Relaxed structures: Fm-3m InTe(100) on Ia-3d Y3Al5O12(100)

8 cells of InTe(100) on 1 of Y3Al5O12(100), with [010] along [001]; the film is strained by −3.4% and −3.4% in the plane and +1.9% along its normal. The learned potential PET-MAD placed the film on the substrate, for up to three pairs of terminations. DFT then relaxed up to 6 Å on each side of the interface, with the rest of the substrate held and the rest of the film rigid, and the same atoms of each slab alone.

The interface (70 Al, 32 In, 168 O, 32 Te and 42 Y atoms), relaxed in r2SCAN+rVV10:
344
Lattice="11.9803 0 0 0 11.9803 0 0 0 48" pbc="T T F"
O 3.439 8.163 7.322
Y 3.051 6.218 7.604
O 6.467 0.231 7.863
O 0.71 5.678 7.91
O 5.258 6.114 7.97
Al 8.244 7.058 7.978
O 7.055 8.278 8.243
O 9.736 7.795 8.418
O 8.181 5.45 8.521
O 1.259 9.338 8.504
O 10.672 3.393 8.568
O 4.756 2.677 8.665
O 2.217 1.452 8.817
Al 3.095 9.035 8.802
Al 6.03 1.472 8.932
O 3.797 10.694 8.915
Al 11.917 4.566 9.044
Y 6.052 10.542 9
Al 5.759 7.373 9.079
Y 0.175 7.465 9.065
Y 5.931 4.468 9.183
Y 0.064 1.6 9.254
O 7.38 2.679 9.349
Al 9.175 2.773 9.325
Al 3.051 2.941 9.328
O 3.469 4.728 9.444
O 9.759 1.133 9.491
O 2.385 7.197 9.541
Al 9.351 9.175 9.494
O 8.444 10.629 9.528
O 1.111 3.478 9.812
O 4.723 8.543 9.816
Al 0.687 10.15 9.888
O 11.035 9.409 10.018
O 5.476 0.472 10.345
O 11.26 5.708 10.281
Y 3.119 0.079 10.391
O 6.52 6.376 10.386
O 0.582 11.776 10.36
Al 9.02 11.941 10.54
Al 2.938 5.939 10.62
Y 8.964 5.95 10.637
O 9.313 3.623 10.942
O 8.681 8.306 10.944
O 2.216 9.74 10.904
O 3.353 2.392 11.02
O 5.647 4.16 11.517
O 6.375 10.197 11.512
O 11.594 1.82 11.566
O 0.379 7.727 11.6
O 7.821 0.639 11.721
O 1.749 5.366 11.797
O 4.16 6.527 11.765
O 10.181 11.38 11.791
Y 4.468 9.026 12.028
Al 5.993 0 12.076
Al 5.955 6.003 12.121
Al 11.968 5.985 12.128
Al 7.481 8.982 12.127
Al 0 0.039 12.168
Y 1.491 2.988 12.171
Al 4.508 2.977 12.18
Y 7.472 2.958 12.19
Al 10.475 3.022 12.162
Y 10.499 8.947 12.269
Al 1.443 8.953 12.256
O 1.763 0.623 12.54
O 7.78 5.383 12.496
O 10.187 6.591 12.517
O 4.196 11.361 12.461
O 6.319 7.794 12.74
O 5.641 1.784 12.8
O 11.581 4.232 12.761
O 0.322 10.181 12.819
O 9.354 2.389 13.354
O 3.363 3.601 13.354
O 2.627 8.379 13.354
O 8.617 9.591 13.354
Al 2.995 0 13.639
Y 8.985 0 13.639
Y 2.995 5.99 13.639
Al 8.985 5.99 13.639
O 11.374 0.368 13.924
O 5.384 5.622 13.924
O 0.606 6.359 13.924
O 6.596 11.612 13.924
O 1.213 2.627 14.53
O 7.203 3.363 14.53
O 10.768 8.617 14.53
O 4.777 9.354 14.53
O 3.601 1.213 14.768
O 9.591 4.777 14.768
O 8.379 7.203 14.768
O 2.389 10.768 14.768
Al 0 1.498 15.136
Y 5.99 1.498 15.136
Al 2.995 2.995 15.136
Al 8.985 2.995 15.136
Y 0 4.493 15.136
Al 5.99 4.493 15.136
Al 0 7.488 15.136
Y 5.99 7.488 15.136
Al 2.995 8.985 15.136
Al 8.985 8.985 15.136
Y 0 10.483 15.136
Al 5.99 10.483 15.136
O 8.379 1.213 15.505
O 2.389 4.777 15.505
O 3.601 7.203 15.505
O 9.591 10.768 15.505
O 10.768 2.627 15.742
O 4.777 3.363 15.742
O 1.213 8.617 15.742
O 7.203 9.354 15.742
O 0.606 0.368 16.349
O 6.596 5.622 16.349
O 11.374 6.359 16.349
O 5.384 11.612 16.349
Y 2.995 0 16.634
Al 8.985 0 16.634
Al 2.995 5.99 16.634
Y 8.985 5.99 16.634
O 2.627 2.389 16.919
O 8.617 3.601 16.919
O 9.354 8.379 16.919
O 3.363 9.591 16.919
O 6.359 1.782 17.525
O 0.368 4.208 17.526
O 5.622 7.772 17.525
O 11.612 10.198 17.526
O 10.198 0.606 17.763
O 4.208 5.384 17.763
O 1.782 6.596 17.763
O 7.772 11.374 17.763
Al 0 0 18.131
Al 5.99 0 18.131
Al 1.498 2.995 18.131
Y 4.493 2.995 18.131
Al 7.488 2.995 18.131
Y 10.483 2.995 18.131
Al 0 5.99 18.131
Al 5.99 5.99 18.131
Y 1.498 8.985 18.131
Al 4.493 8.985 18.131
Y 7.488 8.985 18.131
Al 10.483 8.985 18.131
O 4.208 0.606 18.5
O 10.198 5.384 18.5
O 7.772 6.596 18.5
O 1.782 11.374 18.5
O 0.368 1.782 18.737
O 6.359 4.208 18.737
O 11.612 7.772 18.737
O 5.622 10.198 18.737
O 8.617 2.389 19.344
O 2.627 3.601 19.344
O 3.363 8.379 19.344
O 9.354 9.591 19.344
Al 2.995 0 19.629
Y 8.985 0 19.629
Y 2.995 5.99 19.629
Al 8.985 5.99 19.629
O 6.596 0.368 19.914
O 0.606 5.622 19.914
O 5.384 6.359 19.914
O 11.374 11.612 19.914
O 4.777 2.627 20.52
O 10.768 3.363 20.52
O 7.203 8.617 20.52
O 1.213 9.354 20.52
O 2.389 1.213 20.758
O 8.379 4.777 20.758
O 9.591 7.203 20.758
O 3.601 10.768 20.758
Y 0 1.498 21.126
Al 5.99 1.498 21.126
Al 2.995 2.995 21.126
Al 8.985 2.995 21.126
Al 0 4.493 21.126
Y 5.99 4.493 21.126
Y 0 7.488 21.126
Al 5.99 7.488 21.126
Al 2.995 8.985 21.126
Al 8.985 8.985 21.126
Al 0 10.483 21.126
Y 5.99 10.483 21.126
O 9.591 1.213 21.495
O 3.601 4.777 21.495
O 2.389 7.203 21.495
O 8.379 10.768 21.495
O 7.203 2.627 21.732
O 1.213 3.363 21.732
O 4.777 8.617 21.732
O 10.768 9.354 21.732
O 5.384 0.368 22.339
O 11.374 5.622 22.339
O 6.596 6.359 22.339
O 0.606 11.612 22.339
Y 2.995 0 22.624
Al 8.985 0 22.624
Al 2.995 5.99 22.624
Y 8.985 5.99 22.624
O 3.363 2.389 22.909
O 9.354 3.601 22.909
O 8.617 8.379 22.909
O 2.627 9.591 22.909
O 11.631 1.772 23.514
O 5.631 4.206 23.477
O 0.352 7.766 23.495
O 6.353 10.202 23.515
O 7.766 0.601 23.745
O 1.778 5.382 23.768
O 4.208 6.59 23.769
O 10.208 11.391 23.756
Al 5.968 0.001 24.132
Y 1.515 3 24.104
Al 4.505 3.006 24.084
Y 7.474 2.992 24.067
Al 10.503 2.986 24.08
Al 0.029 5.984 24.132
Al 5.96 5.99 24.127
Al 1.485 8.97 24.08
Y 4.483 8.99 24.093
Al 7.491 9.001 24.13
Y 10.475 8.96 24.123
Al 0.028 11.972 24.121
O 1.791 0.58 24.526
O 7.766 5.351 24.458
O 10.204 6.558 24.482
O 4.189 11.404 24.516
O 5.638 1.816 24.724
O 6.339 7.804 24.74
O 0.356 10.175 24.71
O 11.613 4.175 24.762
O 9.344 2.344 25.244
O 3.369 3.616 25.254
O 2.627 8.372 25.254
O 8.657 9.631 25.301
Al 8.974 5.944 25.583
Y 8.99 11.954 25.61
Al 2.999 0.005 25.757
O 5.44 5.617 25.921
Y 3.002 5.994 25.852
O 0.564 6.353 25.925
O 6.587 11.675 25.896
O 11.359 0.287 25.959
O 1.234 2.434 26.587
O 7.227 3.404 26.597
O 8.418 7.205 26.639
O 10.786 8.632 26.569
O 4.706 9.609 26.662
O 3.671 1.272 26.785
O 9.5 4.757 26.804
O 2.297 10.72 26.762
Al 9.036 2.948 26.914
Al 3.063 3.03 26.949
Al 2.949 8.965 26.951
Y 0.133 10.377 27.026
Al 11.869 1.48 27.13
Y 5.898 1.59 27.072
Y 0.079 4.443 27.093
Y 5.928 7.554 27.058
Al 8.939 9.001 27.143
Al 6.002 4.551 27.204
Al 0.017 7.454 27.191
Al 6.094 10.542 27.157
O 2.236 4.588 27.406
O 3.767 7.392 27.385
O 8.353 1.35 27.515
O 7.178 9.273 27.529
O 10.702 2.668 27.61
O 9.361 10.813 27.576
O 4.745 3.426 27.663
O 1.271 8.566 27.667
O 6.7 5.719 28.388
O 11.394 6.254 28.385
Y 9.049 6.208 28.491
O 6.473 11.723 28.505
Al 8.3 11.885 28.497
O 9.29 8.29 28.819
In 0.168 0.302 29.754
In 6.088 5.854 30.558
In 0.094 6.244 30.555
Te 3.007 0.024 30.738
Te 3.111 6 30.671
Te 6.144 2.908 30.825
Te 0.158 3.072 30.819
In 9.126 8.969 30.779
Te 6.132 8.882 30.893
Te 0.088 9.244 30.885
In 6.016 11.854 30.907
Te 9.235 11.957 30.942
In 3.136 3.02 31.131
In 3.075 8.98 31.133
In 9.153 3.003 31.265
Te 9.091 6.038 31.48
In 3.101 5.992 33.723
In 3.035 11.978 33.813
In 0.123 3.014 33.918
In 6.113 2.978 33.929
In 6.128 8.931 33.936
In 0.064 9.027 33.929
Te 3.117 3.006 34.182
Te 3.105 8.966 34.203
Te 9.093 2.997 34.298
Te 6.039 11.966 34.298
Te 0.113 0.026 34.429
Te 0.148 5.987 34.416
Te 6.066 5.963 34.396
Te 9.08 8.987 34.417
In 9.068 11.958 34.354
In 9.1 6.01 34.496
Te 0.106 2.983 37.561
Te 6.096 2.983 37.561
Te 3.101 5.978 37.561
Te 9.091 5.978 37.561
Te 0.106 8.973 37.561
Te 6.096 8.973 37.561
Te 3.101 11.968 37.561
Te 9.091 11.968 37.561
In 3.098 2.983 37.826
In 9.088 2.983 37.826
In 0.103 5.978 37.826
In 6.093 5.978 37.826
In 3.098 8.973 37.826
In 9.088 8.973 37.826
In 0.103 11.968 37.826
In 6.093 11.968 37.826
In 0.092 2.982 40.569
In 6.082 2.982 40.569
In 3.087 5.977 40.569
In 9.077 5.977 40.569
In 0.092 8.972 40.569
In 6.082 8.972 40.569
In 3.087 11.967 40.569
In 9.077 11.967 40.569
Te 3.087 2.982 40.967
Te 9.077 2.982 40.967
Te 0.092 5.977 40.967
Te 6.082 5.977 40.967
Te 3.087 8.972 40.967
Te 9.077 8.972 40.967
Te 0.092 11.967 40.967
Te 6.082 11.967 40.967

The strained slab of Fm-3m InTe(100) alone (32 In and 32 Te atoms), relaxed in r2SCAN+rVV10:
64
Lattice="11.9803 0 0 0 11.9803 0 0 0 23.04" pbc="T T F"
Te 0.096 2.964 6.355
Te 6.086 2.964 6.355
Te 3.091 5.959 6.355
Te 9.081 5.959 6.355
Te 0.096 8.954 6.355
Te 6.086 8.954 6.355
Te 3.091 11.949 6.355
Te 9.081 11.949 6.355
In 3.092 2.964 6.712
In 9.082 2.964 6.712
In 0.097 5.959 6.712
In 6.087 5.959 6.712
In 3.092 8.954 6.712
In 9.082 8.954 6.712
In 0.097 11.949 6.712
In 6.087 11.949 6.712
In 0.096 2.965 9.485
In 6.086 2.965 9.485
In 3.091 5.96 9.485
In 9.082 5.96 9.485
In 0.096 8.956 9.485
In 6.086 8.956 9.485
In 3.091 11.951 9.485
In 9.082 11.951 9.485
Te 3.091 2.966 9.807
Te 9.081 2.966 9.807
Te 0.096 5.961 9.807
Te 6.086 5.961 9.807
Te 3.091 8.956 9.807
Te 9.081 8.956 9.807
Te 0.096 11.951 9.807
Te 6.086 11.951 9.807
Te 0.093 2.97 13.067
Te 6.083 2.97 13.067
Te 3.088 5.965 13.067
Te 9.078 5.965 13.067
Te 0.093 8.96 13.067
Te 6.083 8.96 13.067
Te 3.088 11.956 13.067
Te 9.078 11.956 13.067
In 3.086 2.97 13.332
In 9.076 2.97 13.332
In 0.091 5.966 13.332
In 6.081 5.966 13.332
In 3.086 8.961 13.332
In 9.076 8.961 13.332
In 0.091 11.956 13.332
In 6.081 11.956 13.332
In 0.079 2.97 16.076
In 6.069 2.97 16.076
In 3.074 5.965 16.076
In 9.064 5.965 16.076
In 0.079 8.96 16.076
In 6.069 8.96 16.076
In 3.074 11.955 16.076
In 9.064 11.955 16.076
Te 3.074 2.97 16.473
Te 9.064 2.97 16.473
Te 0.079 5.965 16.473
Te 6.069 5.965 16.473
Te 3.074 8.96 16.473
Te 9.064 8.96 16.473
Te 0.079 11.955 16.473
Te 6.069 11.955 16.473
